Relaxed structures: Cmcm Fe3Al2Si4(010) on R-3c Ti2O3(01-12)

3 cells of Fe3Al2Si4(010) on 4 of Ti2O3(01-12), with [001] along [2-1-10]; the film is strained by +2.2% and +0.4% in the plane and −0.5% along its normal. The learned potential PET-MAD placed the film on the substrate, for up to three pairs of terminations. DFT then relaxed up to 6 Å on each side of the interface, with the rest of the substrate held and the rest of the film rigid, and the same atoms of each slab alone.

The interface (24 Al, 36 Fe, 96 O, 48 Si and 64 Ti atoms), relaxed in r2SCAN+rVV10:
268
Lattice="10.1801 0 0 0 10.8995 0 0 0 40.32" pbc="T T F"
O 4.262 3.56 7.245
O 9.352 3.56 7.245
O 4.262 9.01 7.245
O 9.352 9.01 7.245
O 3.377 0.834 7.253
O 8.466 0.834 7.253
O 3.377 6.284 7.253
O 8.466 6.284 7.253
Ti 2.744 2.543 7.813
Ti 7.834 2.543 7.813
Ti 4.895 5.265 7.818
Ti 9.985 5.265 7.818
Ti 2.744 7.992 7.813
Ti 7.834 7.992 7.813
Ti 4.895 10.714 7.818
Ti 9.985 10.714 7.818
O 0.976 1.378 8.3
O 6.066 1.378 8.3
O 1.573 4.102 8.306
O 6.663 4.102 8.306
O 0.976 6.828 8.3
O 6.066 6.828 8.3
O 1.573 9.552 8.306
O 6.663 9.552 8.306
Ti 2.565 0.233 9.035
Ti 7.655 0.233 9.035
Ti 5.071 2.956 9.029
Ti 10.161 2.956 9.029
Ti 2.565 5.683 9.035
Ti 7.655 5.683 9.035
Ti 5.071 8.406 9.029
Ti 10.161 8.406 9.029
O 3.342 2.046 9.616
O 8.432 2.046 9.616
O 4.292 4.769 9.618
O 9.382 4.769 9.618
O 3.342 7.496 9.616
O 8.432 7.496 9.616
O 4.292 10.219 9.618
O 9.382 10.219 9.618
O 1.749 0.141 10.937
O 6.839 0.141 10.937
O 0.797 2.864 10.935
O 5.887 2.864 10.935
O 1.749 5.59 10.937
O 6.839 5.59 10.937
O 0.797 8.313 10.935
O 5.887 8.313 10.935
Ti 2.517 1.969 11.436
Ti 7.607 1.969 11.436
Ti 0.028 4.691 11.436
Ti 5.118 4.691 11.436
Ti 2.517 7.418 11.436
Ti 7.607 7.418 11.436
Ti 0.028 10.141 11.436
Ti 5.118 10.141 11.436
O 4.146 0.87 12.113
O 9.236 0.87 12.113
O 3.489 3.595 12.113
O 8.579 3.595 12.113
O 4.146 6.319 12.113
O 9.236 6.319 12.113
O 3.489 9.044 12.113
O 8.579 9.044 12.113
Ti 0 2.497 12.816
Ti 5.09 2.497 12.816
Ti 2.545 5.222 12.816
Ti 7.635 5.222 12.816
Ti 0 7.947 12.816
Ti 5.09 7.947 12.816
Ti 2.545 10.672 12.816
Ti 7.635 10.672 12.816
O 1.744 1.617 13.281
O 6.834 1.617 13.281
O 0.801 4.342 13.281
O 5.891 4.342 13.281
O 1.744 7.067 13.281
O 6.834 7.067 13.281
O 0.801 9.792 13.281
O 5.891 9.792 13.281
O 4.289 2.499 14.658
O 9.379 2.499 14.658
O 3.346 5.224 14.658
O 8.436 5.224 14.658
O 4.289 7.949 14.658
O 9.379 7.949 14.658
O 3.346 10.673 14.658
O 8.436 10.673 14.658
Ti 2.545 1.619 15.123
Ti 7.635 1.619 15.123
Ti 0 4.344 15.123
Ti 5.09 4.344 15.123
Ti 2.545 7.069 15.123
Ti 7.635 7.069 15.123
Ti 0 9.793 15.123
Ti 5.09 9.793 15.123
O 0.947 0.51 15.809
O 6.049 0.506 15.816
O 1.591 3.243 15.794
O 6.698 3.25 15.791
O 0.932 5.978 15.804
O 6.039 5.966 15.811
O 1.595 8.686 15.839
O 6.688 8.684 15.817
Ti 5.101 2.144 16.506
Ti 10.169 2.108 16.519
Ti 2.535 4.869 16.5
Ti 7.652 4.855 16.535
Ti 5.076 7.578 16.519
Ti 2.548 10.313 16.524
Ti 7.657 10.27 16.543
Ti 10.165 7.593 16.575
O 8.442 1.21 16.975
O 3.342 1.266 16.965
O 9.365 3.946 16.988
O 4.283 3.995 16.964
O 3.325 6.717 17.001
O 8.439 6.697 17.009
O 4.287 9.433 16.975
O 9.405 9.425 17.03
O 0.766 2.13 18.273
O 6.022 2.233 18.279
O 1.648 4.883 18.275
O 6.877 4.892 18.329
O 5.927 7.595 18.327
O 6.856 10.274 18.322
O 1.701 10.315 18.352
O 0.728 7.55 18.452
Ti 2.468 1.279 18.783
Ti 5.176 4.058 18.766
Ti 2.457 6.7 18.84
Ti 5.126 9.428 18.793
Ti 7.663 1.239 18.853
Ti 10.116 3.92 18.886
Ti 7.661 6.713 18.883
Ti 0.037 9.387 18.943
O 4.147 0.204 19.409
O 3.562 2.84 19.394
O 9.219 0.098 19.547
O 4.054 5.577 19.464
O 3.484 8.344 19.454
O 8.515 2.82 19.556
O 9.223 5.539 19.615
O 8.595 8.314 19.637
Ti 5.169 1.747 20.009
Ti 2.443 4.28 19.974
Ti 5.052 7.169 20.097
Ti 2.601 10.038 20.147
O 6.747 0.698 20.526
O 0.888 3.366 20.535
O 6.669 6.261 20.541
Ti 7.721 4.556 20.634
Ti 10.132 7.139 20.592
Ti 7.661 9.916 20.558
O 1.699 0.931 20.675
Ti 9.931 1.775 20.708
O 5.826 3.782 20.658
O 1.722 6.073 20.703
O 1.107 8.861 20.739
O 5.763 9.018 20.693
Al 5.192 4.818 22.166
Al 2.217 1.459 22.369
Al 2.182 5.433 22.408
Si 8.393 6.98 22.421
Al 2.005 8.723 22.427
Al 5.103 8.926 22.4
Si 9.054 3.464 22.499
Si 9.091 10.552 22.486
Al 4.995 1.519 22.605
Fe 3.564 3.407 23.51
Fe 3.668 7.051 23.504
Fe 3.557 10.543 23.515
Fe 9.947 1.556 23.551
Fe 7.473 5.084 23.569
Fe 7.473 8.826 23.615
Fe 7.433 1.555 23.728
Fe 9.967 5.257 23.669
Fe 9.951 8.743 23.701
Si 1.228 3.413 23.807
Si 6.021 6.941 23.761
Si 1.19 10.601 23.913
Si 6.028 10.624 23.95
Si 5.988 3.336 23.978
Si 1.237 7.004 24.003
Si 8.66 3.348 24.781
Si 8.684 6.984 24.752
Si 8.632 10.633 24.759
Si 3.561 1.537 24.858
Si 3.637 5.211 24.859
Si 3.614 8.791 24.92
Si 0.9 1.565 25.569
Si 0.926 5.157 25.625
Si 6.316 5.192 25.581
Si 6.301 8.773 25.58
Si 6.276 1.536 25.665
Si 0.926 8.818 25.661
Fe 2.336 3.357 25.966
Fe 4.848 3.374 25.988
Fe 2.376 6.99 26.01
Fe 4.896 6.981 25.963
Fe 2.337 10.638 25.98
Fe 4.854 10.608 25.986
Fe 8.711 1.537 26.092
Fe 8.688 5.175 26.073
Fe 8.692 8.807 26.076
Al 10.134 3.349 27.127
Al 7.259 3.371 27.141
Al 7.257 6.989 27.126
Al 10.124 6.982 27.135
Al 7.256 10.601 27.138
Al 10.132 10.647 27.125
Si 3.607 1.543 27.251
Si 3.602 5.174 27.251
Si 3.605 8.805 27.273
Si 8.697 1.54 28.361
Si 8.697 5.173 28.361
Si 8.697 8.806 28.361
Al 2.164 3.357 28.506
Al 5.044 3.358 28.505
Al 2.164 6.99 28.506
Al 5.044 6.991 28.505
Al 2.164 10.624 28.506
Al 5.044 10.624 28.505
Fe 3.603 1.541 29.588
Fe 7.416 3.359 29.635
Fe 9.97 3.356 29.637
Fe 3.603 5.174 29.588
Fe 7.416 6.992 29.635
Fe 9.97 6.989 29.637
Fe 3.603 8.807 29.588
Fe 7.416 10.625 29.635
Fe 9.97 10.622 29.637
Si 1.197 1.54 29.996
Si 6.011 1.543 29.991
Si 1.197 5.173 29.996
Si 6.011 5.176 29.991
Si 1.197 8.806 29.996
Si 6.011 8.81 29.991
Si 8.692 1.542 30.68
Si 8.692 5.175 30.68
Si 8.692 8.808 30.68
Si 3.6 3.357 30.897
Si 3.6 6.99 30.897
Si 3.6 10.623 30.897
Si 0.922 3.356 31.715
Si 6.282 3.362 31.711
Si 0.922 6.989 31.715
Si 6.282 6.995 31.711
Si 0.922 10.622 31.715
Si 6.282 10.628 31.711
Fe 2.345 1.535 31.998
Fe 4.862 1.547 31.991
Fe 8.693 3.359 32.033
Fe 2.345 5.169 31.998
Fe 4.862 5.18 31.991
Fe 8.693 6.992 32.033
Fe 2.345 8.802 31.998
Fe 4.862 8.813 31.991
Fe 8.693 10.626 32.033
Al 7.325 1.544 33.058
Al 10.06 1.54 33.06
Al 7.325 5.177 33.058
Al 10.06 5.173 33.06
Al 7.325 8.811 33.058
Al 10.06 8.807 33.06
Si 3.629 3.359 33.207
Si 3.629 6.992 33.207
Si 3.629 10.625 33.207

The strained slab of Cmcm Fe3Al2Si4(010) alone (24 Al, 36 Fe and 48 Si atoms), relaxed in r2SCAN+rVV10:
108
Lattice="10.1801 0 0 0 10.8995 0 0 0 24" pbc="T T F"
Si 8.168 3.327 6.535
Si 8.172 10.494 6.537
Si 9.058 6.91 6.56
Al 2.186 1.46 6.688
Al 2.164 5.088 6.736
Al 4.904 5.1 6.716
Al 2.164 8.732 6.736
Al 4.904 8.72 6.716
Al 4.929 1.46 6.774
Fe 3.578 3.279 7.721
Fe 3.525 6.91 7.722
Fe 3.578 10.54 7.721
Fe 7.38 1.46 7.758
Fe 9.947 1.459 7.772
Fe 9.923 5.058 7.775
Fe 7.37 5.182 7.764
Fe 7.37 8.638 7.764
Fe 9.922 8.763 7.775
Si 1.169 3.255 8.061
Si 5.991 3.31 8.063
Si 1.114 6.91 8.066
Si 5.894 6.91 8.078
Si 5.992 10.51 8.062
Si 1.17 10.564 8.061
Si 8.706 3.268 8.844
Si 8.705 10.552 8.847
Si 8.634 6.91 8.898
Si 3.563 1.46 9.083
Si 3.552 5.093 9.085
Si 3.552 8.726 9.085
Si 0.852 1.46 9.77
Si 6.258 1.46 9.763
Si 0.859 5.085 9.77
Si 6.265 5.102 9.775
Si 0.858 8.734 9.77
Si 6.265 8.718 9.775
Fe 4.834 3.282 10.144
Fe 2.277 6.91 10.149
Fe 4.834 10.538 10.144
Fe 8.644 1.461 10.22
Fe 2.304 3.274 10.152
Fe 8.648 5.079 10.22
Fe 4.801 6.91 10.165
Fe 8.648 8.74 10.22
Fe 2.304 10.545 10.152
Al 7.218 3.274 11.277
Al 10.081 3.272 11.291
Al 7.227 6.91 11.296
Al 10.083 6.909 11.277
Al 7.218 10.546 11.277
Al 10.081 10.547 11.291
Si 3.553 1.46 11.438
Si 3.564 5.091 11.439
Si 3.564 8.729 11.439
Si 8.653 1.46 12.52
Si 8.653 5.093 12.52
Si 8.653 8.726 12.52
Al 2.12 3.277 12.665
Al 5 3.277 12.664
Al 2.12 6.91 12.665
Al 5 6.91 12.664
Al 2.12 10.543 12.665
Al 5 10.543 12.664
Fe 3.559 1.46 13.747
Fe 3.559 5.093 13.747
Fe 3.559 8.726 13.747
Fe 7.372 3.278 13.794
Fe 9.926 3.275 13.796
Fe 7.372 6.911 13.794
Fe 9.926 6.908 13.796
Fe 7.372 10.545 13.794
Fe 9.926 10.541 13.796
Si 1.153 1.46 14.155
Si 5.967 1.463 14.15
Si 1.153 5.093 14.155
Si 5.967 5.096 14.15
Si 1.153 8.726 14.155
Si 5.967 8.729 14.15
Si 8.648 1.461 14.839
Si 8.648 5.095 14.839
Si 8.648 8.728 14.839
Si 3.556 3.276 15.056
Si 3.556 6.909 15.056
Si 3.556 10.543 15.056
Si 0.878 3.275 15.874
Si 6.238 3.281 15.87
Si 0.878 6.908 15.874
Si 6.238 6.914 15.87
Si 0.878 10.542 15.874
Si 6.238 10.547 15.87
Fe 2.301 1.455 16.157
Fe 4.818 1.467 16.15
Fe 8.649 3.279 16.192
Fe 2.301 5.088 16.157
Fe 4.818 5.1 16.15
Fe 8.649 6.912 16.192
Fe 2.301 8.721 16.157
Fe 4.818 8.733 16.15
Fe 8.649 10.545 16.192
Al 7.281 1.464 17.217
Al 10.016 1.46 17.219
Al 7.281 5.097 17.217
Al 10.016 5.093 17.219
Al 7.281 8.73 17.217
Al 10.016 8.726 17.219
Si 3.585 3.278 17.366
Si 3.585 6.912 17.366
Si 3.585 10.545 17.366

The interface (24 Al, 36 Fe, 96 O, 48 Si and 64 Ti atoms), relaxed in r2SCAN+rVV10:
268
Lattice="10.1801 0 0 0 10.8995 0 0 0 40.32" pbc="T T F"
O 4.262 3.56 6.848
O 9.352 3.56 6.848
O 4.262 9.01 6.848
O 9.352 9.01 6.848
O 3.377 0.834 6.856
O 8.466 0.834 6.856
O 3.377 6.284 6.856
O 8.466 6.284 6.856
Ti 2.744 2.543 7.416
Ti 7.834 2.543 7.416
Ti 4.895 5.265 7.422
Ti 9.985 5.265 7.422
Ti 2.744 7.992 7.416
Ti 7.834 7.992 7.416
Ti 4.895 10.714 7.422
Ti 9.985 10.714 7.422
O 0.976 1.378 7.903
O 6.066 1.378 7.903
O 1.573 4.102 7.909
O 6.663 4.102 7.909
O 0.976 6.828 7.903
O 6.066 6.828 7.903
O 1.573 9.552 7.909
O 6.663 9.552 7.909
Ti 2.565 0.233 8.639
Ti 7.655 0.233 8.639
Ti 5.071 2.956 8.632
Ti 10.161 2.956 8.632
Ti 2.565 5.683 8.639
Ti 7.655 5.683 8.639
Ti 5.071 8.406 8.632
Ti 10.161 8.406 8.632
O 3.342 2.046 9.22
O 8.432 2.046 9.22
O 4.292 4.769 9.221
O 9.382 4.769 9.221
O 3.342 7.496 9.22
O 8.432 7.496 9.22
O 4.292 10.219 9.221
O 9.382 10.219 9.221
O 1.749 0.141 10.54
O 6.839 0.141 10.54
O 0.797 2.864 10.538
O 5.887 2.864 10.538
O 1.749 5.59 10.54
O 6.839 5.59 10.54
O 0.797 8.313 10.538
O 5.887 8.313 10.538
Ti 2.517 1.969 11.039
Ti 7.607 1.969 11.039
Ti 0.028 4.691 11.04
Ti 5.118 4.691 11.04
Ti 2.517 7.418 11.039
Ti 7.607 7.418 11.039
Ti 0.028 10.141 11.04
Ti 5.118 10.141 11.04
O 4.146 0.87 11.716
O 9.236 0.87 11.716
O 3.489 3.595 11.716
O 8.579 3.595 11.716
O 4.146 6.319 11.716
O 9.236 6.319 11.716
O 3.489 9.044 11.716
O 8.579 9.044 11.716
Ti 0 2.497 12.419
Ti 5.09 2.497 12.419
Ti 2.545 5.222 12.419
Ti 7.635 5.222 12.419
Ti 0 7.947 12.419
Ti 5.09 7.947 12.419
Ti 2.545 10.672 12.419
Ti 7.635 10.672 12.419
O 1.744 1.617 12.884
O 6.834 1.617 12.884
O 0.801 4.342 12.884
O 5.891 4.342 12.884
O 1.744 7.067 12.884
O 6.834 7.067 12.884
O 0.801 9.792 12.884
O 5.891 9.792 12.884
O 4.289 2.499 14.261
O 9.379 2.499 14.261
O 3.346 5.224 14.261
O 8.436 5.224 14.261
O 4.289 7.949 14.261
O 9.379 7.949 14.261
O 3.346 10.673 14.261
O 8.436 10.673 14.261
Ti 2.545 1.619 14.726
Ti 7.635 1.619 14.726
Ti 0 4.344 14.726
Ti 5.09 4.344 14.726
Ti 2.545 7.069 14.726
Ti 7.635 7.069 14.726
Ti 0 9.793 14.726
Ti 5.09 9.793 14.726
O 0.946 0.523 15.384
O 6.051 0.509 15.396
O 1.592 3.242 15.395
O 6.708 3.259 15.377
O 0.936 5.971 15.426
O 6.045 5.957 15.408
O 1.581 8.675 15.42
O 6.68 8.682 15.41
Ti 5.117 2.142 16.107
Ti 10.151 2.117 16.123
Ti 2.557 4.839 16.119
Ti 5.092 7.554 16.122
Ti 2.513 10.3 16.116
Ti 7.679 10.263 16.129
Ti 7.663 4.877 16.156
Ti 10.124 7.582 16.188
O 3.348 1.261 16.522
O 4.271 9.402 16.525
O 8.475 1.182 16.598
O 9.347 3.936 16.632
O 4.324 3.978 16.605
O 3.329 6.691 16.578
O 9.362 9.372 16.637
O 8.444 6.661 16.655
O 0.766 2.181 17.849
O 6.157 2.196 17.809
O 6.852 10.306 17.843
O 1.595 4.841 17.889
O 6.861 4.889 17.919
O 6.015 7.551 17.936
O 1.528 10.371 17.872
O 0.774 7.621 17.953
Ti 2.438 1.329 18.284
Ti 5.144 9.393 18.29
Ti 5.241 3.943 18.436
Ti 2.446 6.662 18.377
Ti 7.723 1.104 18.537
Ti 10.089 3.973 18.555
Ti 0.064 9.3 18.742
O 4.072 0.115 18.838
Ti 7.564 6.543 18.751
O 3.62 2.794 19.006
O 4.085 5.557 19.045
O 3.427 8.36 18.981
Ti 5.243 1.478 19.405
O 9.209 5.487 19.43
O 8.674 2.654 19.491
Ti 2.52 9.992 19.534
Ti 2.549 4.318 19.596
Ti 4.957 7.244 19.619
O 8.599 8.102 19.627
O 9.249 10.844 19.555
O 6.76 0.539 20.133
O 0.905 3.407 20.102
O 1.822 1.014 20.168
O 1.715 6.172 20.196
O 5.829 9.022 20.159
O 5.953 3.239 20.271
O 6.463 6.092 20.279
Ti 10.136 1.666 20.462
O 0.975 8.897 20.502
Ti 7.697 9.73 20.531
Ti 10.051 6.832 20.668
Ti 7.769 3.657 21.095
Al 2.478 2.014 21.65
Al 5.239 2.384 21.843
Al 5.374 5.664 21.754
Al 2.432 5.905 21.848
Al 5.136 9.35 21.804
Al 2.316 9.173 21.926
Fe 10.149 2.079 22.745
Fe 3.821 0.286 22.768
Fe 3.721 3.992 22.799
Fe 3.871 7.525 22.846
Fe 7.619 9.414 22.816
Fe 7.603 2.236 22.901
Fe 7.622 5.686 22.944
Fe 10.151 5.822 22.856
Fe 0.01 9.344 22.874
Si 6.209 0.347 23.104
Si 1.381 3.934 23.09
Si 1.404 0.299 23.166
Si 6.237 7.556 23.209
Si 6.211 3.991 23.354
Si 1.339 7.527 23.351
Si 8.866 0.313 23.471
Si 8.829 7.578 23.559
Si 8.978 3.937 23.663
Si 3.753 2.128 24.126
Si 3.809 5.746 24.206
Si 3.818 9.382 24.171
Si 1.073 2.123 24.818
Si 6.492 9.412 24.843
Si 6.482 2.1 24.897
Si 1.095 5.7 24.898
Si 6.508 5.786 24.936
Si 1.103 9.413 24.888
Fe 2.539 0.314 25.215
Fe 5.051 0.301 25.216
Fe 2.513 3.918 25.226
Fe 8.899 9.405 25.232
Fe 8.893 2.089 25.267
Fe 5.027 3.94 25.271
Fe 8.9 5.764 25.29
Fe 2.55 7.565 25.267
Fe 5.073 7.583 25.258
Al 0.121 0.322 26.338
Al 7.493 0.294 26.337
Al 0.112 3.907 26.343
Al 7.496 3.927 26.349
Al 0.121 7.567 26.34
Al 7.496 7.606 26.344
Si 3.801 2.117 26.499
Si 3.797 5.751 26.532
Si 3.805 9.385 26.517
Si 8.898 2.12 27.604
Si 8.898 5.753 27.604
Si 8.898 9.386 27.604
Al 2.369 0.32 27.744
Al 5.236 0.283 27.743
Al 5.236 3.916 27.743
Al 2.369 3.953 27.744
Al 5.236 7.549 27.743
Al 2.369 7.586 27.744
Fe 3.802 2.119 28.809
Fe 3.802 5.752 28.809
Fe 3.802 9.385 28.809
Fe 7.619 0.299 28.854
Fe 10.164 0.307 28.856
Fe 7.619 3.933 28.854
Fe 10.164 3.94 28.856
Fe 7.619 7.566 28.854
Fe 10.164 7.573 28.856
Si 1.389 2.126 29.222
Si 6.217 2.113 29.217
Si 6.217 5.746 29.217
Si 1.389 5.759 29.222
Si 1.389 9.392 29.222
Si 6.217 9.379 29.217
Si 8.89 2.12 29.947
Si 8.89 5.754 29.947
Si 8.89 9.387 29.947
Si 3.798 0.302 30.116
Si 3.798 3.936 30.116
Si 3.798 7.569 30.116
Si 1.111 0.304 30.921
Si 6.491 0.301 30.916
Si 1.111 3.938 30.921
Si 6.491 3.934 30.916
Si 1.111 7.571 30.921
Si 6.491 7.568 30.916
Fe 8.892 0.306 31.245
Fe 2.555 2.116 31.216
Fe 5.051 2.122 31.21
Fe 8.892 3.939 31.245
Fe 2.555 5.749 31.216
Fe 5.051 5.755 31.21
Fe 8.892 7.572 31.245
Fe 2.555 9.383 31.216
Fe 5.051 9.388 31.21
Si 3.831 0.303 32.423
Al 7.431 2.118 32.442
Si 3.831 3.937 32.423
Al 7.431 5.752 32.442
Si 3.831 7.57 32.423
Al 7.431 9.385 32.442
Al 0.177 2.121 32.452
Al 0.177 5.754 32.452
Al 0.177 9.387 32.452
Si 8.893 0.301 33.577
Si 8.893 3.934 33.577
Si 8.893 7.567 33.577

The strained slab of Cmcm Fe3Al2Si4(010) alone (24 Al, 36 Fe and 48 Si atoms), relaxed in r2SCAN+rVV10:
108
Lattice="10.1801 0 0 0 10.8995 0 0 0 25.6" pbc="T T F"
Al 2.465 2.091 6.915
Al 5.172 2.09 6.916
Al 2.464 5.724 6.915
Al 5.172 5.723 6.915
Al 2.465 9.357 6.915
Al 5.172 9.356 6.916
Fe 3.818 0.274 7.92
Fe 3.818 3.907 7.92
Fe 3.818 7.54 7.92
Fe 0.058 2.091 7.965
Fe 7.578 2.09 7.966
Fe 0.058 5.723 7.965
Fe 7.578 5.723 7.966
Fe 0.058 9.357 7.965
Fe 7.578 9.356 7.966
Si 1.407 0.274 8.241
Si 6.229 0.273 8.242
Si 1.407 3.907 8.241
Si 6.229 3.906 8.242
Si 1.407 7.54 8.241
Si 6.229 7.54 8.242
Si 8.908 0.274 8.656
Si 8.908 3.907 8.656
Si 8.908 7.54 8.656
Si 3.818 2.09 9.266
Si 3.818 5.723 9.266
Si 3.818 9.357 9.266
Si 1.122 2.091 9.934
Si 6.515 2.089 9.935
Si 1.123 5.724 9.933
Si 6.515 5.722 9.935
Si 1.122 9.357 9.934
Si 6.515 9.355 9.935
Fe 2.547 0.275 10.326
Fe 5.089 0.271 10.326
Fe 8.909 2.09 10.322
Fe 2.547 3.909 10.326
Fe 5.089 3.904 10.326
Fe 8.909 5.723 10.322
Fe 2.547 7.542 10.326
Fe 5.089 7.537 10.326
Fe 8.909 9.356 10.322
Al 0.14 0.274 11.408
Al 7.498 0.273 11.409
Al 0.14 3.907 11.408
Al 7.498 3.906 11.409
Al 0.14 7.54 11.408
Al 7.498 7.54 11.409
Si 3.818 2.089 11.598
Si 3.818 5.722 11.598
Si 3.818 9.355 11.598
Si 8.914 2.09 12.678
Si 8.914 5.723 12.678
Si 8.914 9.356 12.678
Al 2.384 0.289 12.817
Al 5.252 0.253 12.816
Al 2.384 3.922 12.817
Al 5.252 3.886 12.816
Al 5.252 7.519 12.816
Al 2.384 7.556 12.817
Fe -0.001 0.277 13.93
Fe 7.635 0.269 13.927
Fe 3.817 2.089 13.882
Fe -0.001 3.91 13.93
Fe 7.635 3.902 13.927
Fe 3.817 5.722 13.882
Fe -0.001 7.543 13.93
Fe 7.635 7.536 13.927
Fe 3.817 9.355 13.882
Si 1.404 2.096 14.295
Si 6.232 2.083 14.29
Si 1.404 5.729 14.295
Si 6.232 5.716 14.29
Si 6.232 9.349 14.29
Si 1.404 9.362 14.295
Si 8.905 2.09 15.02
Si 8.905 5.723 15.02
Si 8.905 9.357 15.02
Si 3.813 0.272 15.189
Si 3.813 3.905 15.189
Si 3.813 7.539 15.189
Si 1.126 0.274 15.994
Si 6.506 0.271 15.989
Si 1.126 3.907 15.994
Si 6.506 3.904 15.989
Si 1.126 7.541 15.994
Si 6.506 7.537 15.989
Fe 8.907 0.275 16.318
Fe 2.57 2.086 16.289
Fe 5.067 2.092 16.283
Fe 8.907 3.909 16.318
Fe 2.57 5.719 16.289
Fe 5.067 5.725 16.283
Fe 8.907 7.542 16.318
Fe 2.57 9.352 16.289
Fe 5.067 9.358 16.283
Si 3.846 0.273 17.496
Al 0.192 2.091 17.525
Al 7.446 2.088 17.515
Si 3.846 3.906 17.496
Al 0.192 5.724 17.525
Al 7.446 5.721 17.515
Si 3.846 7.539 17.496
Al 0.192 9.357 17.525
Al 7.446 9.355 17.515
Si 8.908 0.271 18.65
Si 8.908 3.904 18.65
Si 8.908 7.537 18.65
